Relaxed structures: Fm-3m Cu(100) on Pnma CaZrO3(010)

5 cells of Cu(100) on 1 of CaZrO3(010), with [031] along [001]; the film is strained by +2.2% and −1.3% in the plane and −0.4% along its normal. The learned potential PET-MAD placed the film on the substrate, for up to three pairs of terminations. DFT then relaxed up to 6 Å on each side of the interface, with the rest of the substrate held and the rest of the film rigid, and the same atoms of each slab alone.

The interface (Ca10Cu35O30Zr10), relaxed in r2SCAN+rVV10:
85
Lattice="5.572 0 0 0 5.7655 0 0 0 44.8" pbc="T T F"
O 3.321 2.58 6.998
O 5.037 5.459 6.999
Ca 2.929 0.346 7.177
Ca 5.432 3.229 7.178
O 1.045 1.763 8.518
O 1.741 4.645 8.516
Zr 0.021 0.01 8.934
Zr 2.767 2.892 8.934
O 3.823 1.065 9.357
O 4.538 3.946 9.354
O 0.596 0.247 10.976
Ca 5.514 2.579 10.982
O 2.19 3.131 10.976
Ca 2.843 5.461 10.982
O 3.882 1.151 12.506
O 4.475 4.034 12.506
Zr 0 0 12.96
Zr 2.786 2.883 12.96
O 1.096 1.732 13.414
O 1.69 4.615 13.414
Ca 2.711 0.302 14.96
O 3.383 2.644 14.96
Ca 0.075 3.185 14.96
O 4.975 5.527 14.96
O 1.096 1.732 16.505
O 1.69 4.615 16.505
Zr 0 0 16.959
Zr 2.786 2.883 16.959
O 3.882 1.151 17.414
O 4.475 4.034 17.414
O 0.597 0.239 18.959
Ca 5.497 2.581 18.959
O 2.189 3.122 18.959
Ca 2.861 5.464 18.959
O 3.895 1.161 20.486
O 4.465 4.042 20.486
Zr 2.781 2.874 20.948
Zr 0.006 5.756 20.943
O 1.097 1.73 21.406
O 1.692 4.614 21.404
O 4.962 5.52 22.948
Ca 2.693 0.278 23.006
O 3.395 2.638 22.963
Ca 0.09 3.16 23.004
O 1.168 1.61 24.414
O 1.611 4.488 24.41
Zr 5.538 0.015 24.882
Zr 2.802 2.903 24.9
O 3.807 1.032 25.256
O 4.543 3.938 25.254
Cu 3.594 0.754 27.217
Cu 4.726 4.026 27.236
Cu 0.393 1.748 27.418
Cu 1.414 5.205 27.434
Cu 2.472 2.974 27.627
Cu 5.271 0.057 29.06
Cu 4.224 2.344 29.137
Cu 3.13 4.707 29.133
Cu 1.999 1.158 29.159
Cu 0.769 3.545 29.166
Cu 3.652 0.636 30.92
Cu 0.305 1.766 30.904
Cu 2.515 2.946 30.888
Cu 4.74 4.097 30.927
Cu 1.401 5.239 30.903
Cu 5.309 0.054 32.682
Cu 1.966 1.207 32.682
Cu 4.194 2.36 32.682
Cu 0.851 3.513 32.682
Cu 3.08 4.667 32.682
Cu 3.637 0.632 34.426
Cu 0.294 1.785 34.426
Cu 2.522 2.938 34.426
Cu 4.751 4.091 34.426
Cu 1.408 5.244 34.426
Cu 5.307 0.053 36.196
Cu 1.963 1.206 36.196
Cu 4.192 2.359 36.196
Cu 0.849 3.512 36.196
Cu 3.078 4.665 36.196
Cu 3.634 0.63 37.905
Cu 0.291 1.783 37.905
Cu 2.52 2.936 37.905
Cu 4.748 4.089 37.905
Cu 1.405 5.242 37.905

The strained slab of Fm-3m Cu(100) alone (Cu35), relaxed in r2SCAN+rVV10:
35
Lattice="5.572 0 0 0 5.7655 0 0 0 24" pbc="T T F"
Cu 3.654 0.615 6.751
Cu 0.312 1.767 6.751
Cu 2.539 2.921 6.751
Cu 4.769 4.073 6.751
Cu 1.426 5.226 6.751
Cu 5.326 0.037 8.466
Cu 1.983 1.191 8.467
Cu 4.212 2.344 8.466
Cu 0.869 3.497 8.467
Cu 3.098 4.65 8.467
Cu 3.655 0.614 10.237
Cu 0.312 1.767 10.237
Cu 2.541 2.92 10.236
Cu 4.769 4.073 10.237
Cu 1.426 5.226 10.237
Cu 5.327 0.037 12.002
Cu 1.984 1.191 12.002
Cu 4.213 2.344 12.002
Cu 0.869 3.497 12.002
Cu 3.098 4.65 12.002
Cu 3.655 0.615 13.746
Cu 0.312 1.769 13.746
Cu 2.541 2.922 13.746
Cu 4.769 4.075 13.746
Cu 1.426 5.228 13.746
Cu 5.325 0.036 15.516
Cu 1.982 1.189 15.516
Cu 4.21 2.343 15.516
Cu 0.867 3.496 15.516
Cu 3.096 4.649 15.516
Cu 3.652 0.613 17.225
Cu 0.309 1.766 17.225
Cu 2.538 2.919 17.225
Cu 4.767 4.072 17.225
Cu 1.423 5.226 17.225

The interface (Ca10Cu35O30Zr10), relaxed in r2SCAN+rVV10:
85
Lattice="5.572 0 0 0 5.7655 0 0 0 44.8" pbc="T T F"
O 3.847 1.101 6.893
O 4.512 3.982 6.891
Zr 5.446 0.007 7.316
Zr 2.91 2.891 7.316
O 1.19 1.575 7.672
O 1.596 4.459 7.672
Ca 2.647 0.253 9.111
Ca 0.138 3.135 9.113
O 3.409 2.646 9.228
O 4.949 5.529 9.228
O 1.104 1.714 10.752
O 1.682 4.597 10.752
Zr 2.782 2.864 11.236
Zr 0.004 5.747 11.237
O 3.882 1.151 11.68
O 4.475 4.034 11.68
O 0.597 0.239 13.225
Ca 5.497 2.581 13.225
O 2.189 3.122 13.225
Ca 2.861 5.464 13.225
O 3.882 1.151 14.771
O 4.475 4.034 14.771
Zr 0 0 15.225
Zr 2.786 2.883 15.225
O 1.096 1.732 15.679
O 1.69 4.615 15.679
Ca 2.711 0.302 17.225
O 3.383 2.644 17.225
Ca 0.075 3.185 17.225
O 4.975 5.527 17.225
O 1.096 1.732 18.77
O 1.69 4.615 18.77
Zr 0 0 19.224
Zr 2.786 2.883 19.224
O 3.882 1.151 19.678
O 4.475 4.034 19.678
O 0.591 0.241 21.218
Ca 5.511 2.58 21.195
O 2.19 3.124 21.219
Ca 2.838 5.461 21.188
O 3.833 1.095 22.767
O 4.508 3.978 22.787
Zr 5.548 0.015 23.239
Zr 2.792 2.892 23.243
O 1.095 1.712 23.67
O 1.667 4.587 23.677
Ca 2.776 0.342 25.004
Ca 5.552 3.231 25.005
O 3.396 2.573 25.186
O 4.946 5.511 25.182
Cu 3.548 2.418 27.227
Cu 4.833 5.653 27.204
Cu 1.363 1.179 27.552
Cu 2.421 4.648 27.562
Cu 0.321 3.42 27.697
Cu 3.106 0.582 29.127
Cu 5.204 1.704 29.176
Cu 4.149 4.058 29.191
Cu 0.778 5.237 29.244
Cu 2.016 2.846 29.251
Cu 4.704 0.003 30.989
Cu 1.381 1.156 30.966
Cu 3.622 2.304 30.996
Cu 0.268 3.45 30.958
Cu 2.487 4.629 30.97
Cu 3.049 0.579 32.749
Cu 5.278 1.732 32.749
Cu 1.935 2.885 32.749
Cu 4.164 4.038 32.749
Cu 0.821 5.191 32.749
Cu 4.721 0.003 34.493
Cu 1.377 1.157 34.493
Cu 3.606 2.31 34.493
Cu 0.263 3.463 34.493
Cu 2.492 4.616 34.493
Cu 3.047 0.577 36.263
Cu 5.276 1.73 36.263
Cu 1.933 2.884 36.263
Cu 4.162 4.037 36.263
Cu 0.818 5.19 36.263
Cu 4.718 0.001 37.972
Cu 1.375 1.154 37.972
Cu 3.603 2.307 37.972
Cu 0.26 3.46 37.972
Cu 2.489 4.614 37.972
